Relaxed point defects in AsY2Te2K (P-3m1)

Each is one defect in a periodic cell, named by the atoms that it adds and removes. Nearby atoms may have rearranged, and its site needn't be the most stable one. Unless it was free, the lattice is the bulk crystal's, which may come from another functional.

One Te vacancy (As9K9Te17Y18, charge +2), relaxed in r2SCAN+rVV10:
53
Lattice="-12.8913 0 0 -6.4457 -11.1642 0 -6.4457 3.7214 11.5972" pbc="T T T"
As -10.74 -11.157 0.014
As -15.028 -3.731 0.011
As -6.45 -3.729 0.014
As -12.87 0.007 0.04
As -17.186 -7.48 0.052
As -8.62 0.012 0.051
Y -14.886 -8.6 1.474
Y -6.594 -8.602 1.473
Y -10.742 -1.414 1.475
Y -4.296 -4.965 1.632
Y -6.443 -1.247 1.633
Y -2.15 -1.249 1.633
Y -10.742 -8.697 1.652
Y -12.897 -4.961 1.65
Y -8.586 -4.961 1.652
Te -12.973 -9.915 3.415
Te -8.507 -9.917 3.413
Te -15.065 -6.282 3.413
Te -6.422 -6.285 3.407
Te -10.739 -6.208 3.404
Te -4.295 -2.488 3.422
Te -12.834 -2.42 3.411
Te -8.651 -2.425 3.406
K -17.187 -7.412 5.844
K -12.865 -7.432 5.816
K -8.619 -7.434 5.817
K -10.743 -3.752 5.815
K -15.018 -3.734 5.779
K -6.465 -3.738 5.778
K -12.923 -0.021 5.85
K -8.557 -0.023 5.847
K -4.293 0.017 5.777
Te -21.481 -4.961 8.204
Te -17.189 -4.959 8.179
Te -12.895 -4.959 8.202
Te -19.333 -1.248 8.178
Te -15.04 -1.245 8.182
Te -10.74 -1.23 8.183
Te -17.186 2.47 8.203
Te -12.88 2.476 8.184
Te -8.606 2.472 8.177
Y -19.313 -6.215 9.943
Y -15.05 -6.22 9.941
Y -21.479 -2.46 9.941
Y -17.18 -2.48 9.931
Y -12.883 -2.462 9.942
Y -19.355 1.231 9.94
Y -15.014 1.231 9.943
Y -23.631 -6.206 9.978
Y -10.737 1.24 10
As -19.301 -3.705 11.587
As -15.074 -3.709 11.583
As -17.19 -0.039 11.582

One As vacancy (As8K9Te18Y18, charge +3), loosely relaxed in r2SCAN+rVV10:
53
Lattice="-12.8913 0 0 -6.4457 -11.1642 0 -6.4457 3.7214 11.5972" pbc="T T T"
As -15.043 -11.163 0
As -17.188 -7.447 0.003
As -8.589 -7.448 0
As -6.447 -3.725 0.018
Y -15.013 -8.671 1.646
Y -10.766 -8.672 1.644
Y -12.89 -4.994 1.643
Y -8.607 -4.968 1.618
Y -4.291 -4.967 1.623
Y -6.448 -1.239 1.623
Y -6.443 -8.43 1.726
Y -10.509 -1.375 1.729
Y -2.382 -1.378 1.728
Te -17.252 -9.965 3.272
Te -8.516 -9.97 3.262
Te -12.887 -2.398 3.26
Te -12.887 -9.937 3.424
Te -15.044 -6.2 3.427
Te -10.735 -6.205 3.427
Te -6.449 -6.133 3.484
Te -8.531 -2.523 3.488
Te -4.357 -2.519 3.49
K -17.146 -7.514 5.798
K -8.642 -7.523 5.798
K -12.893 -7.446 5.81
K -19.337 -3.723 5.8
K -14.95 -3.722 5.799
K -10.83 -3.725 5.798
K -12.887 -0.001 5.786
K -17.14 0.076 5.799
K -8.634 0.068 5.798
Te -21.425 -4.929 8.106
Te -17.247 -4.924 8.109
Te -19.332 -1.311 8.113
Te -15.043 -1.241 8.171
Te -10.736 -1.247 8.168
Te -12.895 2.49 8.17
Te -12.893 -5.048 8.337
Te -17.265 2.524 8.335
Te -8.528 2.518 8.323
Y -23.394 -6.064 9.864
Y -15.273 -6.071 9.863
Y -19.338 0.978 9.866
Y -10.768 1.224 9.949
Y -19.335 -6.206 9.97
Y -21.49 -2.481 9.971
Y -17.175 -2.479 9.976
Y -12.888 -2.453 9.952
Y -15.014 1.227 9.954
As -19.334 -3.722 11.578
As -17.193 0.002 11.593
As -8.592 0 11.593
As -10.737 3.719 11.595

One As vacancy (As8K9Te18Y18, charge +1), relaxed in r2SCAN+rVV10:
53
Lattice="-12.8913 0 0 -6.4457 -11.1642 0 -6.4457 3.7214 11.5972" pbc="T T T"
As -15.039 -3.724 0.001
As -10.741 -3.726 -0.001
As -6.447 -3.724 -0.001
As -4.296 -0.002 0
Y -15.037 -8.684 1.634
Y -10.75 -8.683 1.632
Y -12.892 -4.972 1.632
Y -8.594 -4.966 1.618
Y -4.3 -4.967 1.617
Y -6.448 -1.246 1.619
Y -6.446 -8.586 1.654
Y -10.651 -1.296 1.658
Y -2.246 -1.3 1.659
Te -17.218 -9.946 3.358
Te -12.889 -9.933 3.413
Te -8.558 -9.947 3.35
Te -15.042 -6.204 3.413
Te -10.736 -6.203 3.414
Te -6.438 -6.187 3.421
Te -8.573 -2.49 3.424
Te -4.314 -2.497 3.419
Te -12.888 -2.442 3.352
K -21.502 -7.476 5.797
K -17.17 -7.477 5.796
K -12.89 -7.444 5.797
K -19.336 -3.723 5.798
K -15.009 -3.724 5.797
K -10.771 -3.723 5.799
K -12.889 -0.003 5.798
K -8.61 0.03 5.799
K -4.279 0.029 5.798
Te -17.208 -4.957 8.172
Te -12.892 -5.005 8.244
Te -21.466 -4.95 8.177
Te -19.342 -1.259 8.175
Te -15.044 -1.243 8.182
Te -10.739 -1.242 8.183
Te -17.224 2.5 8.246
Te -12.892 2.486 8.182
Te -8.561 2.5 8.237
Y -15.13 -6.15 9.938
Y -23.534 -6.147 9.936
Y -19.335 1.139 9.941
Y -19.332 -6.201 9.976
Y -21.481 -2.48 9.978
Y -17.187 -2.481 9.978
Y -12.887 -2.475 9.964
Y -15.03 1.237 9.963
Y -10.743 1.238 9.961
As -19.334 -3.722 11.596
As -15.039 -3.721 11.596
As -10.741 -3.723 11.595
As -15.038 3.72 11.596

One As vacancy (As8K9Te18Y18, charge +2, atomic moments summing to 0.4 μB), loosely relaxed in r2SCAN+rVV10:
53
Lattice="-12.8913 0 0 -6.4457 -11.1642 0 -6.4457 3.7214 11.5972" pbc="T T T"
As -17.184 -7.442 0
As -10.741 -3.723 -0.001
As -6.448 -3.724 0.007
As -8.592 -0.002 0.001
Y -15.023 -8.677 1.646
Y -10.758 -8.678 1.643
Y -12.891 -4.984 1.641
Y -8.599 -4.969 1.62
Y -4.299 -4.966 1.624
Y -6.446 -1.243 1.625
Y -6.443 -8.531 1.679
Y -10.604 -1.321 1.683
Y -2.293 -1.327 1.68
Te -17.225 -9.951 3.328
Te -8.542 -9.956 3.314
Te -12.89 -2.428 3.316
Te -12.887 -9.937 3.421
Te -15.046 -6.199 3.421
Te -10.733 -6.204 3.422
Te -6.445 -6.176 3.444
Te -8.566 -2.5 3.448
Te -4.322 -2.499 3.447
K -17.161 -7.493 5.797
K -8.625 -7.499 5.797
K -12.892 -7.446 5.804
K -19.336 -3.723 5.798
K -14.982 -3.721 5.798
K -10.798 -3.725 5.799
K -12.888 -0.001 5.792
K -8.62 0.048 5.8
K -17.155 0.052 5.799
Te -21.458 -4.948 8.149
Te -17.213 -4.947 8.147
Te -19.336 -1.269 8.151
Te -15.047 -1.243 8.174
Te -10.736 -1.245 8.175
Te -12.895 2.491 8.174
Te -12.891 -5.021 8.278
Te -17.239 2.509 8.282
Te -8.553 2.505 8.267
Y -23.487 -6.119 9.916
Y -15.178 -6.126 9.912
Y -19.338 1.084 9.917
Y -10.757 1.232 9.95
Y -19.333 -6.203 9.97
Y -21.482 -2.48 9.971
Y -17.182 -2.478 9.975
Y -12.89 -2.464 9.954
Y -15.022 1.231 9.953
As -19.333 -3.723 11.588
As -15.039 -3.724 11.596
As -8.596 -0.004 11.596
As -10.742 3.72 11.595

One interstitial As atom (As10K9Te18Y18, charge +1), relaxed in r2SCAN+rVV10:
55
Lattice="-12.8913 0 0 -6.4457 -11.1642 0 -6.4457 3.7214 11.5972" pbc="T T T"
As -8.588 -7.418 0.032
As -4.319 -7.433 0.002
As -15.037 -3.739 0.033
As -10.721 -3.728 0.032
As -6.448 -3.724 0.037
As -12.888 0.001 0.028
As -8.593 -0.029 0.002
As -4.31 0.008 0.032
Y -15.023 -8.681 1.398
Y -6.483 -8.666 1.619
Y -10.701 -8.648 1.602
Y -12.838 -4.948 1.602
Y -4.335 -4.95 1.617
Y -10.745 -1.28 1.622
Y -6.451 -1.277 1.62
Y -8.59 -4.956 1.684
Y -2.153 -1.247 1.654
Te -8.607 -9.937 3.427
Te -10.747 -6.205 3.44
Te -6.426 -6.216 3.436
Te -12.901 -2.498 3.424
Te -8.594 -2.453 3.442
Te -4.305 -2.491 3.434
Te -17.392 -10.035 3.501
Te -12.712 -9.983 3.49
Te -15.008 -6.027 3.495
As -15.055 -8.682 4.08
K -21.48 -7.46 5.817
K -19.341 -3.719 5.824
K -10.745 -3.707 5.819
K -15.039 -3.646 5.883
K -12.973 -0.057 5.885
K -17.125 -0.048 5.886
K -17.288 -7.389 5.954
K -12.786 -7.383 5.957
K -8.597 -0.093 5.959
Te -21.49 -4.966 8.201
Te -17.174 -4.939 8.223
Te -12.901 -4.936 8.231
Te -19.314 -1.239 8.224
Te -15.039 -1.24 8.246
Te -10.765 -1.235 8.226
Te -17.173 2.457 8.227
Te -12.898 2.455 8.225
Te -8.591 2.481 8.247
Y -23.64 -6.211 9.974
Y -19.322 -6.211 9.963
Y -15.036 -6.209 10.002
Y -21.483 -2.467 9.963
Y -17.174 -2.472 9.996
Y -12.894 -2.471 9.999
Y -19.341 1.245 10.002
Y -15.033 1.232 10.002
Y -10.73 1.244 10.002
As -19.309 -3.707 11.583

One interstitial As atom (As10K9Te18Y18, charge +3), relaxed in r2SCAN+rVV10:
55
Lattice="-12.8913 0 0 -6.4457 -11.1642 0 -6.4457 3.7214 11.5972" pbc="T T T"
As -12.877 -7.434 0.002
As -8.596 -7.426 0.003
As -4.321 -7.437 0
As -15.035 -3.741 0.038
As -10.719 -3.735 -0.001
As -12.873 0.004 0.033
As -4.312 0.008 0.035
Y -15.03 -8.674 1.288
Y -10.672 -8.636 1.569
Y -6.511 -8.635 1.569
Y -12.808 -4.921 1.564
Y -4.388 -4.931 1.564
Y -10.73 -1.324 1.564
Y -6.466 -1.329 1.564
Y -2.147 -1.239 1.633
Y -8.597 -4.967 1.669
Te -12.877 -9.961 3.427
Te -17.204 -9.943 3.448
Te -8.592 -9.924 3.425
Te -10.762 -6.218 3.412
Te -6.426 -6.219 3.416
Te -15.056 -6.147 3.398
Te -12.881 -2.474 3.42
Te -8.592 -2.461 3.407
Te -4.311 -2.485 3.425
As -15.041 -8.665 4.265
K -21.482 -7.436 5.812
K -19.348 -3.732 5.814
K -10.731 -3.728 5.809
K -15.032 -3.685 5.852
K -17.151 -0.016 5.858
K -12.924 -0.018 5.858
K -17.36 -7.34 5.984
K -12.712 -7.342 5.974
K -8.591 -0.207 5.977
Te -21.484 -4.962 8.208
Te -17.172 -4.926 8.224
Te -12.905 -4.926 8.222
Te -19.301 -1.249 8.223
Te -15.041 -1.241 8.193
Te -10.778 -1.247 8.224
Te -17.165 2.456 8.222
Te -12.91 2.452 8.227
Te -8.587 2.471 8.201
Y -23.659 -6.218 9.929
Y -19.3 -6.215 9.929
Y -21.477 -2.444 9.929
Y -15.035 -6.22 9.976
Y -17.148 -2.46 9.96
Y -12.914 -2.466 9.959
Y -19.344 1.248 9.976
Y -15.037 1.209 9.958
Y -10.725 1.247 9.98
As -12.914 -0.011 11.591
As -15.044 3.708 11.594

One interstitial As atom (As10K9Te18Y18, charge -1), loosely relaxed in r2SCAN+rVV10:
55
Lattice="-12.8913 0 0 -6.4457 -11.1642 0 -6.4457 3.7214 11.5972" pbc="T T T"
As -18.213 -9.31 0.002
As -0.207 -0.338 0.012
As -8.629 -7.438 0.093
Y -15.195 -8.7 1.531
Y -10.8 -1.097 1.536
Y -10.816 -8.69 1.621
Y -12.894 -4.961 1.627
Y -8.623 -4.906 1.627
Y -4.267 -4.895 1.648
Y -6.465 -1.232 1.573
Y -2.204 -1.298 1.66
Y -6.71 -8.567 2.071
Te -12.984 -9.931 3.357
Te -15.031 -6.228 3.399
Te -10.746 -6.207 3.416
Te -12.866 -2.486 3.404
Te -4.333 -2.468 3.426
Te -8.637 -2.411 3.36
Te -8.778 -10.019 3.547
Te -6.452 -6.029 3.526
Te -17.227 -9.911 3.553
K -12.901 -7.493 5.748
K -21.474 -7.445 5.787
K -17.16 -7.402 5.828
K -15.014 -3.734 5.755
K -10.705 -3.686 5.751
K -19.256 -3.618 5.778
K -17.248 -0.115 5.794
K -12.919 -0.046 5.828
K -8.596 -0.003 5.825
Te -21.284 -4.87 8.027
Te -17.163 2.289 8.048
Te -12.834 -4.991 8.052
Te -19.275 -1.26 8.149
Te -17.083 -4.963 8.215
Te -14.976 -1.323 8.218
Te -10.746 -1.244 8.17
Te -12.874 2.477 8.158
Te -8.58 2.494 8.178
Y -23.341 -6.336 9.485
Y -21.401 -2.422 9.911
Y -19.346 1.166 9.936
Y -19.248 -6.204 9.954
Y -14.897 -6.202 10.037
Y -12.812 -2.622 10.042
Y -17.152 -2.499 10.007
Y -14.987 1.171 9.952
Y -10.724 1.231 9.95
As -21.417 -7.467 11.476
As -19.334 -3.726 11.583
As -23.397 -3.365 11.557
As -21.476 0 11.587
As -17.174 0.017 11.587
As -12.885 -0.023 11.593
As -10.729 3.717 11.592

One interstitial As atom (As10K9Te18Y18, charge +2, atomic moments summing to 0.6 μB), relaxed in r2SCAN+rVV10:
55
Lattice="-12.8913 0 0 -6.4457 -11.1642 0 -6.4457 3.7214 11.5972" pbc="T T T"
As -8.593 -7.425 0.005
As -15.037 -3.737 0.023
As -10.72 -3.732 0.003
As -6.457 -3.728 0.002
As -12.882 0.003 0.02
As -4.31 0.007 0.021
Y -15.027 -8.679 1.342
Y -10.685 -8.645 1.573
Y -6.499 -8.649 1.582
Y -12.823 -4.932 1.571
Y -4.365 -4.938 1.579
Y -10.738 -1.305 1.58
Y -6.457 -1.307 1.578
Y -2.152 -1.243 1.632
Y -8.593 -4.965 1.663
Te -8.598 -9.93 3.415
Te -10.756 -6.215 3.413
Te -6.426 -6.219 3.417
Te -15.033 -6.073 3.441
Te -12.891 -2.485 3.411
Te -8.593 -2.461 3.411
Te -4.309 -2.488 3.42
Te -17.304 -9.994 3.465
Te -12.788 -9.981 3.451
As -15.047 -8.67 4.15
K -21.482 -7.446 5.805
K -19.343 -3.728 5.808
K -10.741 -3.721 5.804
K -15.036 -3.659 5.862
K -17.135 -0.03 5.865
K -12.95 -0.036 5.863
K -17.318 -7.367 5.962
K -12.754 -7.366 5.958
K -8.593 -0.15 5.955
Te -21.488 -4.961 8.194
Te -17.175 -4.931 8.214
Te -12.904 -4.931 8.217
Te -19.307 -1.245 8.215
Te -15.039 -1.24 8.216
Te -10.772 -1.243 8.217
Te -17.167 2.46 8.217
Te -12.906 2.457 8.216
Te -8.587 2.477 8.215
Y -23.649 -6.212 9.944
Y -19.312 -6.211 9.938
Y -21.479 -2.455 9.939
Y -15.036 -6.216 9.977
Y -17.161 -2.467 9.967
Y -12.903 -2.469 9.97
Y -19.342 1.247 9.977
Y -15.034 1.222 9.969
Y -10.727 1.247 9.978
As -19.317 -3.71 11.586
As -10.763 -3.714 11.593
As -15.042 3.701 11.589

One interstitial K atom (As9K10Te18Y18, charge +1), relaxed in r2SCAN+rVV10:
55
Lattice="-12.8913 0 0 -6.4457 -11.1642 0 -6.4457 3.7214 11.5972" pbc="T T T"
As -17.187 -7.443 0.009
As -12.889 -7.444 0.011
As -8.59 -7.44 0.007
As -15.039 -3.727 0.012
As -10.739 -3.722 0.006
As -6.448 -3.724 0.007
As -12.886 0.002 0.013
As -8.592 -0.002 0.009
As -4.3 0.002 0.014
Y -15.042 -8.684 1.556
Y -10.723 -8.682 1.615
Y -6.468 -8.684 1.616
Y -8.597 -4.964 1.589
Y -12.879 -4.948 1.614
Y -4.31 -4.946 1.616
Y -10.754 -1.262 1.615
Y -6.437 -1.262 1.617
Y -2.15 -1.243 1.641
Te -17.244 -9.962 3.391
Te -12.836 -9.959 3.393
Te -8.593 -9.926 3.417
Te -10.71 -6.185 3.366
Te -6.48 -6.184 3.364
Te -15.038 -6.14 3.391
Te -12.889 -2.486 3.416
Te -8.594 -2.523 3.364
Te -4.296 -2.485 3.418
K -15.051 -8.683 5.236
K -21.486 -7.462 5.794
K -19.32 -3.712 5.794
K -15.036 -3.695 5.82
K -10.758 -3.712 5.794
K -17.162 -0.013 5.819
K -12.911 -0.015 5.818
K -17.586 -7.213 5.889
K -12.502 -7.224 5.887
K -8.585 -0.449 5.887
Te -21.484 -4.96 8.17
Te -17.177 -4.931 8.225
Te -12.897 -4.931 8.224
Te -19.304 -1.242 8.226
Te -15.036 -1.239 8.212
Te -10.769 -1.241 8.223
Te -17.168 2.461 8.225
Te -12.909 2.459 8.225
Te -8.597 2.485 8.333
Y -23.626 -6.2 9.981
Y -19.334 -6.2 9.981
Y -15.035 -6.18 10.018
Y -21.481 -2.48 9.978
Y -17.171 -2.473 9.994
Y -12.895 -2.472 9.992
Y -19.316 1.234 10.017
Y -15.034 1.229 9.993
Y -10.757 1.232 10.018

One interstitial Y atom (As9K9Te18Y19, charge +3), relaxed in r2SCAN+rVV10:
55
Lattice="-12.8913 0 0 -6.4457 -11.1642 0 -6.4457 3.7214 11.5972" pbc="T T T"
As -8.592 -7.473 0.01
As -17.186 -7.447 0.039
As -12.89 -7.444 0.04
As -10.767 -3.706 0.008
As -6.42 -3.707 0.009
As -8.594 0 0.038
Y -15.035 -8.681 1.429
Y -10.695 -8.673 1.607
Y -6.492 -8.676 1.608
Y -8.596 -4.965 1.582
Y -12.856 -4.927 1.607
Y -4.329 -4.93 1.613
Y -10.758 -1.285 1.612
Y -6.433 -1.284 1.618
Y -2.151 -1.242 1.632
Te -10.709 -6.185 3.343
Te -6.479 -6.186 3.339
Te -8.594 -2.524 3.342
Te -8.592 -9.932 3.422
Te -12.894 -2.481 3.422
Te -4.294 -2.484 3.426
Te -17.181 -9.923 3.523
Te -12.898 -9.92 3.522
Te -15.036 -6.212 3.514
Y -15.044 -8.678 4.975
K -21.487 -7.463 5.788
K -10.759 -3.712 5.789
K -6.433 -3.713 5.788
K -15.037 -3.672 5.861
K -17.136 -0.027 5.86
K -12.936 -0.026 5.859
K -17.732 -7.133 5.96
K -12.353 -7.14 5.962
K -8.59 -0.613 5.961
Te -8.594 2.483 7.958
Te -21.486 -4.961 8.171
Te -17.183 -4.908 8.249
Te -10.79 -1.255 8.25
Te -15.037 -1.24 8.248
Te -12.899 -4.91 8.25
Te -19.284 -1.26 8.25
Te -17.146 2.447 8.252
Te -12.93 2.45 8.25
Y -23.633 -6.205 9.969
Y -19.331 -6.204 9.967
Y -15.038 -6.192 9.964
Y -21.481 -2.474 9.961
Y -17.159 -2.466 10.004
Y -12.903 -2.467 10.006
Y -19.323 1.236 9.967
Y -15.032 1.219 10.007
Y -10.75 1.237 9.972
As -8.594 0.005 11.593
As -10.737 3.719 11.596
As -6.452 3.717 11.593

Te in place of one K atom (As9K8Te19Y18, charge +1), relaxed in r2SCAN+rVV10:
54
Lattice="-12.8913 0 0 -6.4457 -11.1642 0 -6.4457 3.7214 11.5972" pbc="T T T"
As -17.132 -7.464 0.005
As -14.989 -3.743 0.003
Y -10.754 -8.69 1.624
Y -6.397 -8.692 1.585
Y -8.57 -4.979 1.603
Y -4.271 -4.971 1.649
Y -10.737 -1.25 1.623
Y -6.424 -1.266 1.605
Y -2.106 -1.261 1.602
Y -15.054 -8.724 1.656
Y -12.871 -4.935 1.654
Te -8.545 -9.901 3.332
Te -17.216 -9.955 3.385
Te -12.879 -9.947 3.393
Te -14.996 -6.224 3.387
Te -10.723 -6.201 3.386
Te -6.422 -6.218 3.388
Te -8.574 -2.498 3.378
Te -4.262 -2.477 3.397
Te -12.88 -2.447 3.396
K -17.121 -7.468 5.712
K -14.992 -3.76 5.741
K -12.858 -7.462 5.792
K -8.63 -7.383 5.766
K -6.438 -3.723 5.77
K -10.773 -3.638 5.783
K -8.688 -0.018 5.781
K -4.355 0.004 5.775
Te -13.89 0.517 6.331
Te -12.749 2.421 8.1
Te -21.474 -4.963 8.168
Te -17.197 -4.985 8.165
Te -12.863 -4.98 8.175
Te -14.942 -1.37 8.203
Te -19.326 -1.244 8.161
Te -10.742 -1.239 8.203
Te -17.138 2.458 8.188
Te -8.573 2.473 8.166
Y -23.613 -6.224 9.95
Y -15.023 -6.214 9.946
Y -19.314 1.241 9.948
Y -19.358 -6.122 10.012
Y -21.472 -2.481 9.956
Y -17.276 -2.52 10.009
Y -12.762 -2.546 10.021
Y -15.047 1.228 10.009
Y -10.627 1.166 10.018
As -17.203 -7.451 11.547
As -15.039 -3.715 11.544
As -25.763 -7.45 11.569
As -19.336 -3.725 11.596
As -17.159 -0.026 11.561
As -12.856 -0.011 11.568
As -15.003 3.698 11.56

Te in place of one K atom (As9K8Te19Y18, charge -1), loosely relaxed in r2SCAN+rVV10:
54
Lattice="-12.8913 0 0 -6.4457 -11.1642 0 -6.4457 3.7214 11.5972" pbc="T T T"
As -15.003 -11.136 0.003
As -10.705 -11.146 0.01
As -8.571 -7.447 0
As -6.398 -3.716 0.04
Y -15.034 -8.681 1.644
Y -10.756 -8.669 1.604
Y -6.354 -8.667 1.563
Y -12.853 -4.992 1.619
Y -8.567 -4.973 1.62
Y -4.267 -4.955 1.641
Y -2.108 -1.296 1.563
Y -10.719 -1.24 1.609
Y -6.412 -1.232 1.623
Te -8.515 -9.915 3.209
Te -12.827 -2.526 3.272
Te -17.198 -9.947 3.375
Te -12.892 -9.904 3.406
Te -15.02 -6.188 3.442
Te -10.691 -6.22 3.434
Te -6.417 -6.222 3.401
Te -8.557 -2.482 3.4
Te -4.267 -2.466 3.394
K -21.384 -7.658 5.81
K -17.221 -7.543 5.807
K -12.864 -7.413 5.815
K -19.311 -3.753 5.78
K -10.778 -3.626 5.781
K -14.94 -3.511 5.777
Te -14.231 -0.001 5.769
K -8.704 0.002 5.793
K -4.512 0.002 5.802
Te -21.468 -4.983 8.142
Te -17.131 -4.955 8.153
Te -12.864 -4.941 8.19
Te -19.34 -1.263 8.189
Te -10.746 -1.216 8.202
Te -17.156 2.465 8.2
Te -8.555 2.481 8.192
Te -12.828 2.507 8.299
Te -14.971 -1.247 8.378
Y -23.597 -6.211 9.946
Y -21.48 -2.491 9.948
Y -19.296 -6.187 9.965
Y -15.005 -6.196 9.972
Y -17.194 -2.502 9.986
Y -12.801 -2.487 10.014
Y -19.297 1.231 9.971
Y -10.712 1.235 9.979
Y -14.991 1.284 10.028
As -25.733 -7.45 11.549
As -23.574 -3.722 11.593
As -19.325 -3.728 11.583
As -21.453 -0.037 11.583
As -17.145 -0.026 11.58

As in place of one K atom (As10K8Te18Y18, charge +2), loosely relaxed in r2SCAN+rVV10:
54
Lattice="-12.8913 0 0 -6.4457 -11.1642 0 -6.4457 3.7214 11.5972" pbc="T T T"
As -17.172 -7.448 0.028
As -8.61 -7.446 0.03
As -15.03 -3.732 0.023
As -10.752 -3.728 0.029
As -6.444 -3.72 0.036
As -8.587 0.006 0.033
As -4.308 0.006 0.029
As -12.894 -0.007 0.091
Y -14.959 -8.645 1.526
Y -10.818 -8.644 1.539
Y -12.886 -5.049 1.538
Y -6.447 -8.605 1.551
Y -10.675 -1.275 1.554
Y -2.216 -1.274 1.559
Y -8.585 -4.955 1.655
Y -4.302 -4.959 1.656
Y -6.446 -1.255 1.662
Te -12.89 -9.907 3.41
Te -15.024 -6.226 3.409
Te -10.751 -6.225 3.417
Te -6.445 -6.223 3.441
Te -8.623 -2.468 3.446
Te -4.269 -2.468 3.443
Te -17.3 -9.968 3.549
Te -8.503 -9.962 3.539
Te -12.896 -2.435 3.531
As -12.898 -0.045 4.689
K -12.889 -7.449 5.836
K -19.338 -3.716 5.814
K -21.471 -7.429 5.883
K -17.191 -7.423 5.874
K -15.066 -3.74 5.874
K -10.718 -3.734 5.882
K -17.196 -0.009 5.868
K -8.582 -0.004 5.869
Te -21.48 -4.963 8.222
Te -17.195 -4.959 8.22
Te -12.894 -4.968 8.228
Te -19.336 -1.237 8.214
Te -14.982 -1.211 8.163
Te -10.796 -1.209 8.16
Te -12.886 2.422 8.172
Te -17.188 2.481 8.222
Te -8.59 2.486 8.225
Y -19.329 -6.263 9.915
Y -21.53 -2.444 9.915
Y -17.131 -2.444 9.907
Y -23.628 -6.207 9.979
Y -15.039 -6.207 9.983
Y -12.887 -2.451 9.965
Y -19.333 1.247 9.971
Y -15.01 1.23 9.961
Y -10.758 1.232 9.969
As -19.336 -3.727 11.558

As in place of one K atom (As10K8Te18Y18, charge -2), loosely relaxed in r2SCAN+rVV10:
54
Lattice="-12.8913 0 0 -6.4457 -11.1642 0 -6.4457 3.7214 11.5972" pbc="T T T"
As -10.695 -11.149 0.015
As -8.574 -7.468 0.013
As -6.42 -3.731 0.03
Y -15.019 -8.689 1.626
Y -10.742 -8.673 1.611
Y -6.373 -8.682 1.587
Y -12.865 -4.978 1.633
Y -8.579 -4.989 1.603
Y -4.288 -4.974 1.627
Y -2.126 -1.311 1.57
Y -10.73 -1.241 1.6
Y -6.42 -1.24 1.607
Te -8.514 -9.989 3.335
Te -12.843 -2.475 3.33
Te -17.168 -9.969 3.368
Te -12.871 -9.94 3.428
Te -15.036 -6.207 3.442
Te -10.719 -6.218 3.442
Te -6.437 -6.234 3.412
Te -8.562 -2.504 3.39
Te -4.277 -2.49 3.41
As -13.958 0.463 5.68
K -17.263 -7.588 5.803
K -21.454 -7.536 5.831
K -12.889 -7.443 5.814
K -19.314 -3.743 5.787
K -14.935 -3.568 5.776
K -10.776 -3.631 5.791
K -17.175 0.01 5.819
K -8.677 -0.016 5.795
Te -17.145 -4.975 8.146
Te -21.466 -4.969 8.16
Te -12.873 -4.958 8.189
Te -19.321 -1.247 8.165
Te -14.964 -1.213 8.219
Te -10.735 -1.235 8.212
Te -17.185 2.488 8.203
Te -8.582 2.475 8.193
Te -12.879 2.437 8.272
Y -23.613 -6.209 9.977
Y -19.307 -6.213 9.967
Y -15.014 -6.207 9.989
Y -21.466 -2.495 9.971
Y -17.16 -2.487 9.959
Y -12.865 -2.478 9.982
Y -19.312 1.221 9.981
Y -15.021 1.238 10.011
Y -10.729 1.216 9.982
As -21.455 -7.439 11.587
As -23.594 -3.722 11.593
As -19.301 -3.736 11.587
As -21.467 -0.039 11.593
As -17.175 -0.036 11.576
As -19.302 3.706 11.561

As in place of one K atom (As10K8Te18Y18, charge +1, atomic moments summing to 0.5 μB), relaxed in r2SCAN+rVV10:
54
Lattice="-12.8913 0 0 -6.4457 -11.1642 0 -6.4457 3.7214 11.5972" pbc="T T T"
As -17.191 -7.455 0.04
As -8.588 -7.452 0.041
As -15.039 -3.722 0.029
As -10.74 -3.715 0.038
As -8.598 -0.002 0.038
As -4.297 -0.001 0.03
As -6.443 -3.724 0.057
As -12.893 -0.006 0.058
Y -14.969 -8.643 1.543
Y -10.807 -8.636 1.546
Y -12.882 -5.037 1.546
Y -6.442 -8.685 1.627
Y -2.177 -1.255 1.613
Y -10.727 -1.244 1.621
Y -8.586 -4.96 1.667
Y -4.299 -4.968 1.669
Y -6.448 -1.243 1.67
Te -12.882 -9.909 3.423
Te -15.016 -6.205 3.422
Te -10.752 -6.208 3.426
Te -6.446 -6.242 3.447
Te -8.621 -2.472 3.45
Te -4.28 -2.477 3.446
Te -17.059 -9.861 3.494
Te -8.727 -9.892 3.49
Te -12.921 -2.595 3.492
As -12.893 0.011 4.186
K -12.887 -7.446 5.836
K -19.34 -3.731 5.811
K -21.461 -7.464 5.883
K -17.198 -7.446 5.88
K -15.052 -3.708 5.887
K -10.745 -3.693 5.884
K -17.178 -0.029 5.891
K -8.599 -0.017 5.885
Te -21.491 -4.965 8.212
Te -17.19 -4.96 8.217
Te -12.892 -4.965 8.232
Te -19.336 -1.246 8.217
Te -14.975 -1.208 8.198
Te -10.8 -1.205 8.193
Te -12.886 2.418 8.194
Te -17.188 2.477 8.231
Te -8.589 2.483 8.232
Y -19.332 -6.266 9.932
Y -21.538 -2.448 9.933
Y -17.122 -2.446 9.931
Y -23.63 -6.204 9.984
Y -15.037 -6.201 9.986
Y -12.882 -2.462 9.992
Y -19.332 1.236 9.984
Y -15.011 1.232 9.987
Y -10.756 1.231 9.99
As -19.339 -3.722 11.552
